Relaxed surfaces of CoMgIn2 (P42/mnm)

Miller indices refer to the conventional cell with roughly a = 6.6 Å, c = 7.1 Å. A slab's termination, or an adsorbate's site, needn't be the most stable one. Unless it was free, the lattice is the bulk crystal's, which may come from another functional.

A (112) slab (16 Co, 32 In and 16 Mg atoms), relaxed in PBEsol with the first 27 atoms held:
64
Lattice="9.6648 0 0 0 11.7067 0 0 0 24.7905" pbc="T T F"
In 4.832 1.977 10.405
In 0 7.795 10.354
Co 0 10.326 10.662
In 1.561 0.653 11.235
In 8.103 0.653 11.235
Mg 2.416 3.597 11.26
Mg 7.249 3.597 11.26
In 3.271 6.541 11.286
In 6.394 6.541 11.286
Mg 2.416 9.45 11.26
Mg 7.249 9.45 11.26
Co 4.832 8.574 11.859
In 0 5.217 12.116
In 4.832 11.105 12.167
Co 3.477 1.602 12.624
Co 6.188 1.602 12.624
In 4.832 3.806 13.081
In 0 9.694 13.131
Co 4.832 6.337 13.389
In 1.561 2.551 14.013
In 8.103 2.551 14.013
Mg 2.416 5.461 13.987
Mg 7.249 5.461 13.987
In 3.271 8.37 13.962
In 6.394 8.37 13.962
Mg 2.416 11.314 13.987
Mg 7.249 11.314 13.987
Co 3.668 9.735 7.418
Co 5.997 9.735 7.418
In 4.832 0.275 7.487
In 0 6.063 7.673
Co 4.832 2.696 8.1
Mg 2.302 1.697 8.225
Mg 7.363 1.697 8.225
Mg 2.475 7.577 8.293
Mg 7.19 7.577 8.293
In 1.504 10.483 8.389
In 8.16 10.483 8.389
In 3.227 4.565 8.469
In 6.438 4.565 8.469
Co 0 0.742 9.242
In 0 3.335 9.318
In 4.832 9.137 9.475
Co 1.371 5.595 9.868
Co 8.294 5.595 9.868
Co 0 4.582 14.552
In 4.832 1.245 14.798
In 0 7.105 14.846
Co 1.376 9.305 15.379
Co 8.288 9.305 15.379
In 4.832 5.542 15.919
Co 0 2.396 16.035
In 0 11.511 15.975
In 1.576 4.387 16.714
In 8.089 4.387 16.714
Mg 2.553 7.3 16.744
Mg 7.112 7.3 16.744
In 3.234 10.343 16.783
In 6.43 10.343 16.783
Co 4.832 0.528 17.134
Mg 2.275 1.473 17.064
Mg 7.39 1.473 17.064
In 4.832 3.019 17.321
In 0 8.609 17.534

A (112) slab (32 Co, 64 In and 32 Mg atoms), relaxed in PBEsol:
128
Lattice="11.7067 0 0 0 19.3295 0 0 0 25.2475" pbc="T T F"
Co 9.797 13.327 7.506
In 0.323 14.497 7.47
Co 9.797 15.667 7.506
In 6.248 0.079 7.655
In 6.248 9.586 7.655
In 0.175 4.832 7.943
Co 2.664 4.832 8.126
Co 2.721 14.497 8.114
Mg 1.733 2.291 8.161
Mg 1.733 7.374 8.161
Mg 1.692 11.954 8.208
Mg 1.692 17.04 8.208
Mg 7.615 12.133 8.261
Mg 7.615 16.861 8.261
In 4.564 3.249 8.446
In 4.564 6.416 8.446
In 10.5 11.094 8.404
In 4.588 12.885 8.402
In 4.588 16.109 8.402
In 10.5 17.9 8.404
Mg 7.623 2.582 8.494
Mg 7.623 7.083 8.494
In 10.53 1.649 8.581
In 10.53 8.016 8.581
In 3.392 0.004 9.22
Co 0.802 0.051 9.243
Co 0.802 9.614 9.243
In 3.392 9.66 9.22
In 9.375 4.832 9.379
In 9.131 14.497 9.543
Co 5.611 1.386 9.829
Co 5.611 8.279 9.829
Co 5.63 11.029 9.784
Co 5.63 17.965 9.784
In 7.839 0.002 10.354
In 7.839 9.663 10.354
In 1.857 14.497 10.372
In 1.958 4.832 10.468
Co 10.363 0.029 10.733
Co 10.363 9.635 10.733
Mg 3.561 2.358 11.22
Mg 3.561 7.307 11.22
In 0.658 11.252 11.183
Mg 3.552 12.07 11.154
Mg 9.46 12.054 11.244
In 6.535 12.93 11.205
In 6.535 16.065 11.205
Mg 3.552 16.924 11.154
Mg 9.46 16.941 11.244
In 0.658 17.743 11.183
In 0.673 1.638 11.254
Mg 9.446 2.424 11.314
In 6.53 3.256 11.258
In 6.53 6.409 11.258
Mg 9.446 7.24 11.314
In 0.673 8.026 11.254
Co 8.561 4.832 11.911
Co 8.519 14.497 11.947
In 5.212 9.684 12.027
In 5.212 19.311 12.027
In 11.102 4.832 12.202
In 11.048 14.497 12.212
Co 1.568 13.167 12.572
Co 1.568 15.828 12.572
Co 1.636 3.502 12.676
Co 1.636 6.163 12.676
In 3.863 4.832 13.036
In 3.808 14.497 13.046
In 9.699 0.019 13.221
In 9.699 9.646 13.221
Co 6.392 4.832 13.301
Co 6.35 14.497 13.336
Mg 5.465 12.089 13.933
Mg 5.465 16.905 13.933
Mg 5.45 2.389 14.003
In 8.376 3.265 14.043
In 8.376 6.4 14.043
Mg 5.45 7.276 14.003
In 2.531 11.303 13.994
Mg 11.35 12.023 14.027
In 8.381 12.921 13.989
In 8.381 16.074 13.989
Mg 11.35 16.971 14.027
In 2.531 17.691 13.994
In 2.546 1.587 14.064
Mg 11.359 2.405 14.094
Mg 11.359 7.259 14.094
In 2.546 8.078 14.064
Co 4.548 9.694 14.514
Co 4.548 19.3 14.514
In 1.247 14.497 14.78
In 7.072 -0.002 14.893
In 1.348 4.832 14.876
In 7.072 9.666 14.893
Co 9.3 11.051 15.419
Co 9.3 17.943 15.419
Co 9.281 1.364 15.464
Co 9.281 8.3 15.464
In 5.78 4.832 15.705
In 5.536 14.497 15.868
Co 2.403 9.715 16.004
In 11.519 9.669 16.028
Co 2.403 19.279 16.004
In 11.519 19.325 16.028
In 4.381 11.314 16.667
In 4.381 17.68 16.667
In 4.411 1.429 16.843
In 10.323 3.22 16.845
In 10.323 6.444 16.845
In 4.411 8.236 16.843
Mg 7.288 12.247 16.754
In 10.347 12.914 16.802
In 10.347 16.08 16.802
Mg 7.288 16.747 16.754
Mg 1.513 2.289 17.04
Mg 7.296 2.468 16.986
Mg 7.296 7.197 16.986
Mg 1.513 7.376 17.04
Co 0.483 4.832 17.133
Mg 1.471 11.956 17.086
Co 0.54 14.497 17.121
Mg 1.471 17.038 17.086
In 3.03 14.497 17.305
In 8.663 9.743 17.593
In 8.663 19.251 17.593
Co 5.114 3.662 17.741
Co 5.114 6.002 17.741
In 2.882 4.832 17.778
